Relaxed surfaces of Zr4CoN2 (Cmcm)

Miller indices refer to the conventional cell with roughly a = 3.3 Å, b = 11.0 Å, c = 11.7 Å. A slab's termination, or an adsorbate's site, needn't be the most stable one. Unless it was free, the lattice is the bulk crystal's, which may come from another functional.

A (023) slab (16 Co, 32 N and 64 Zr atoms), relaxed in r2SCAN:
112
Lattice="3.2758 0 0 0 40.4207 0 0 0 27.7027" pbc="T T F"
Zr 0 3.243 7.795
Zr 1.638 6.172 7.909
Zr 0 8.975 8.005
Zr 0 26.358 8.122
Zr 1.638 29.209 8.108
Zr 0 12.589 8.408
Zr 1.638 32.816 8.512
N 1.638 14.101 8.739
N 0 34.328 8.836
N 1.638 4.11 8.931
Co 1.638 10.552 8.987
Co 0 0.769 9.053
Co 0 30.762 9.09
N 0 7.031 9.189
Zr 0 15.612 9.237
Co 1.638 20.842 9.232
N 0 24.588 9.18
N 1.638 17.245 9.339
N 1.638 27.266 9.316
Zr 1.638 35.852 9.322
N 0 37.474 9.414
Zr 0 18.81 9.607
Zr 1.638 39.05 9.65
Zr 0 5.047 10.246
Zr 0 22.581 10.237
Zr 1.638 2.24 10.364
Zr 1.638 25.299 10.457
Zr 1.638 7.835 10.644
Zr 0 28.119 10.769
Zr 0 10.639 11.027
Zr 1.638 13.348 11.009
Zr 1.638 30.906 11.129
Zr 0 33.605 11.109
Zr 1.638 17.047 11.582
Zr 0 37.295 11.663
N 0 18.621 11.836
N 1.638 38.849 11.905
N 0 8.626 12.081
Co 0 15.049 12.054
Zr 0 0.001 12.235
Zr 1.638 20.238 12.182
N 1.638 28.899 12.203
Co 1.638 35.29 12.158
Co 1.638 5.147 12.349
N 1.638 11.504 12.39
N 0 21.804 12.477
N 0 31.776 12.494
N 1.638 1.593 12.557
Co 0 25.385 12.558
Zr 0 3.173 12.924
Zr 1.638 23.347 12.923
Zr 1.638 9.486 13.404
Zr 0 6.732 13.458
Zr 0 29.763 13.509
Zr 1.638 27.008 13.573
Zr 0 12.316 13.797
Zr 1.638 32.597 13.904
Zr 0 17.905 14.128
Zr 1.638 15.15 14.192
Zr 1.638 38.18 14.243
Zr 0 35.427 14.297
Zr 1.638 1.319 14.777
Zr 0 21.565 14.778
N 0 2.899 15.144
Co 1.638 19.527 15.143
N 1.638 13.137 15.208
N 1.638 23.108 15.225
N 0 33.408 15.312
Co 0 39.766 15.352
Zr 1.638 4.491 15.466
Co 0 9.622 15.544
N 0 16.013 15.499
Zr 0 24.674 15.52
Co 1.638 29.863 15.647
N 1.638 36.287 15.62
N 0 6.063 15.796
N 1.638 26.291 15.865
Zr 1.638 7.617 16.038
Zr 0 27.866 16.119
Zr 1.638 11.308 16.592
Zr 0 14.007 16.573
Zr 0 31.564 16.692
Zr 1.638 34.273 16.675
Zr 1.638 16.793 16.932
Zr 0 37.078 17.058
Zr 0 19.613 17.245
Zr 0 2.251 17.337
Zr 1.638 22.332 17.464
Zr 1.638 39.865 17.455
Zr 0 5.863 18.051
Zr 1.638 26.102 18.094
N 1.638 7.438 18.287
Zr 0 9.06 18.379
N 0 17.647 18.385
N 0 27.667 18.362
N 1.638 20.325 18.521
Co 0 24.071 18.469
Zr 1.638 29.301 18.464
N 1.638 37.882 18.513
Co 1.638 3.723 18.648
Co 1.638 14.15 18.611
Co 0 34.36 18.714
N 0 0.382 18.77
N 1.638 10.585 18.865
N 0 30.812 18.962
Zr 0 12.096 19.189
Zr 1.638 32.324 19.293
Zr 0 15.704 19.593
Zr 1.638 18.555 19.58
Zr 1.638 35.938 19.696
Zr 0 38.741 19.792
Zr 1.638 1.25 19.906

A (023) slab (16 Co, 32 N and 64 Zr atoms), relaxed in r2SCAN with the first 44 atoms held:
112
Lattice="3.2758 0 0 0 40.4207 0 0 0 27.3265" pbc="T T F"
Zr 1.638 1.333 11.621
Zr 0 21.543 11.621
N 0 2.89 11.979
N 1.638 23.101 11.979
N 1.638 13.152 12.09
N 0 33.363 12.09
Co 1.638 19.529 12.179
Co 0 39.74 12.179
Zr 1.638 4.491 12.264
Co 0 9.664 12.348
Zr 0 24.702 12.264
Co 1.638 29.874 12.348
N 0 16.041 12.437
N 1.638 36.251 12.437
N 0 6.093 12.548
N 1.638 26.303 12.548
Zr 1.638 7.65 12.906
Zr 0 27.861 12.906
Zr 0 14.01 13.44
Zr 1.638 34.22 13.44
Zr 1.638 11.258 13.475
Zr 0 31.468 13.475
Zr 1.638 16.842 13.851
Zr 0 37.053 13.851
Zr 0 2.217 14.227
Zr 1.638 22.427 14.227
Zr 0 19.675 14.263
Zr 1.638 39.885 14.263
Zr 0 5.824 14.797
Zr 1.638 26.034 14.797
N 1.638 7.382 15.155
N 0 27.592 15.155
N 0 17.644 15.266
N 1.638 37.854 15.266
Co 1.638 3.81 15.354
Zr 0 8.983 15.439
Co 0 24.021 15.354
Zr 1.638 29.193 15.439
Co 1.638 14.155 15.524
Co 0 34.366 15.524
N 0 0.322 15.612
N 1.638 20.532 15.612
N 1.638 10.584 15.723
N 0 30.794 15.723
Zr 1.638 7.768 7.794
Zr 0 27.978 7.794
Zr 0 10.699 7.923
Zr 1.638 30.91 7.923
Zr 1.638 13.509 8.032
Zr 0 33.719 8.032
Zr 1.638 17.124 8.459
Zr 0 37.335 8.459
N 0 18.623 8.786
N 1.638 38.834 8.786
N 0 8.62 8.93
N 1.638 28.83 8.93
Co 1.638 5.26 9.031
Co 0 15.073 9.029
Co 0 25.471 9.031
Co 1.638 35.284 9.029
N 1.638 11.56 9.209
N 0 31.771 9.209
Zr 1.638 20.152 9.279
Zr 0 40.363 9.279
N 1.638 1.554 9.384
N 0 21.764 9.384
Zr 0 3.119 9.683
Zr 1.638 23.329 9.683
Zr 1.638 9.557 10.248
Zr 0 29.768 10.248
Zr 0 6.728 10.351
Zr 1.638 26.938 10.351
Zr 0 12.356 10.661
Zr 1.638 32.567 10.661
Zr 1.638 15.171 11.062
Zr 0 17.885 11.063
Zr 0 35.381 11.062
Zr 1.638 38.095 11.063
Zr 0 12.148 16.026
Zr 1.638 32.358 16.026
Zr 0 15.811 16.63
Zr 1.638 18.517 16.643
Zr 1.638 36.021 16.63
Zr 0 38.728 16.643
Zr 1.638 1.116 17.021
Zr 0 21.327 17.021
Zr 0 3.947 17.382
Zr 1.638 24.158 17.382
Zr 1.638 6.659 17.461
Zr 0 26.869 17.461
Zr 1.638 10.398 17.988
Zr 0 30.608 17.988
N 0 11.953 18.284
N 1.638 32.163 18.284
Co 0 8.381 18.442
Zr 1.638 13.56 18.392
Co 1.638 28.592 18.442
Zr 0 33.77 18.392
N 0 1.959 18.499
N 1.638 22.17 18.499
N 1.638 4.655 18.647
N 0 24.866 18.647
Co 0 18.669 18.682
Co 1.638 38.879 18.682
N 0 15.086 18.901
N 1.638 35.297 18.901
Zr 1.638 16.587 19.235
Zr 0 36.798 19.235
Zr 0 0.002 19.679
Zr 1.638 2.878 19.698
Zr 1.638 20.212 19.679
Zr 0 23.088 19.698

A (021) slab (12 Co, 24 N and 48 Zr atoms), relaxed in r2SCAN:
84
Lattice="3.2758 0 0 0 25.7989 0 0 0 29.9265" pbc="T T F"
Zr 0 25.643 7.771
Zr 1.638 18.575 8.145
Zr 0 5.585 8.204
Zr 0 9.663 8.318
Zr 1.638 22.634 8.266
N 1.638 1.079 8.466
N 0 7.588 8.614
N 1.638 20.557 8.601
N 0 14.317 8.826
Zr 1.638 15.402 9.442
Zr 0 2.39 9.494
Co 0 23.604 9.749
Co 1.638 10.54 9.846
Co 1.638 4.601 9.898
Co 0 17.69 9.88
Zr 0 20.467 10.148
Zr 1.638 7.529 10.15
Zr 0 12.814 10.191
Zr 1.638 25.715 10.424
N 1.638 14.005 11.28
N 0 1.121 11.428
N 0 7.59 11.702
Zr 0 9.857 11.74
N 1.638 20.524 11.705
Zr 1.638 22.788 11.784
Zr 0 5.264 11.906
Zr 1.638 18.186 11.908
Zr 1.638 2.365 12.421
Zr 0 15.214 12.468
Zr 1.638 12.286 12.999
Zr 0 25.215 13.083
Zr 1.638 7.697 13.303
N 1.638 9.958 13.326
Zr 0 20.608 13.314
N 0 22.883 13.343
N 0 3.593 13.499
N 1.638 16.49 13.463
Zr 1.638 4.773 14.609
Zr 0 17.657 14.598
Co 0 13.174 14.735
Co 1.638 0.273 14.8
Zr 0 9.984 14.948
Zr 1.638 22.851 14.979
Co 0 6.763 15.128
Co 1.638 19.662 15.192
Zr 0 2.264 15.319
Zr 1.638 15.179 15.329
N 1.638 3.444 16.429
N 0 16.346 16.464
N 1.638 9.953 16.585
Zr 1.638 12.227 16.613
N 0 22.878 16.602
Zr 0 25.139 16.624
Zr 1.638 7.621 16.844
Zr 0 20.55 16.928
Zr 0 4.671 17.506
Zr 1.638 17.622 17.459
Zr 1.638 1.773 18.022
Zr 0 14.649 18.019
Zr 0 10.048 18.143
N 0 12.312 18.222
Zr 1.638 22.978 18.187
N 1.638 25.245 18.226
N 1.638 5.916 18.499
N 0 18.83 18.647
Zr 0 7.121 19.504
Zr 1.638 20.021 19.736
Zr 1.638 12.368 19.78
Zr 0 25.306 19.777
Co 0 2.436 20.03
Co 1.638 15.145 20.047
Co 0 22.295 20.082
Co 1.638 9.232 20.178
Zr 1.638 4.646 20.434
Zr 0 17.433 20.485
N 1.638 18.519 21.102
N 0 12.279 21.326
N 1.638 25.247 21.314
N 0 5.958 21.461
Zr 1.638 23.172 21.609
Zr 1.638 1.451 21.724
Zr 0 10.201 21.661
Zr 0 14.261 21.782
Zr 1.638 7.192 22.157

A (001) slab (4 Co, 8 N and 16 Zr atoms), relaxed in r2SCAN with the first 12 atoms held:
28
Lattice="3.2758 0 0 0 11.0014 0 0 0 25.0499" pbc="T T F"
Zr 0 0 10.417
Zr 1.638 5.501 10.417
N 0 4.029 11.109
N 1.638 9.53 11.109
Zr 1.638 2.55 11.716
Zr 0 8.051 11.716
Co 0 1.228 13.334
Zr 0 4.777 13.334
Co 1.638 6.729 13.334
Zr 1.638 10.278 13.334
Zr 1.638 2.55 14.952
Zr 0 8.051 14.952
Co 1.638 4.208 7.446
Co 0 9.708 7.446
Zr 1.638 0.668 7.661
Zr 0 6.169 7.661
Zr 0 2.978 9.091
Zr 1.638 8.479 9.091
N 1.638 1.481 9.75
N 0 6.981 9.75
N 0 4.002 15.587
N 1.638 9.503 15.587
Zr 0 0.022 16.215
Zr 1.638 5.523 16.215
N 1.638 1.47 16.96
N 0 6.971 16.96
Zr 0 2.845 17.503
Zr 1.638 8.346 17.503
